Relaxed surfaces of GeSi2Ru3 (Pmma)

Miller indices refer to the conventional cell with roughly a = 4.2 Å, b = 2.9 Å, c = 12.5 Å. A slab's termination, or an adsorbate's site, needn't be the most stable one. Unless it was free, the lattice is the bulk crystal's, which may come from another functional.

A (001) slab (2 Ge, 6 Ru and 4 Si atoms), relaxed in r2SCAN:
12
Lattice="2.9454 0 0 0 4.172 0 0 0 24.7689" pbc="T T F"
Ge 0 3.129 7.057
Ru 1.473 1.043 7.387
Si 0 1.043 9.313
Ru 1.473 3.129 9.404
Ru 1.473 1.043 11.384
Si 0 3.129 11.354
Si 0 1.043 13.415
Ru 1.473 3.129 13.385
Ru 1.473 1.043 15.365
Si 0 3.129 15.456
Ru 1.473 3.129 17.382
Ge 0 1.043 17.712
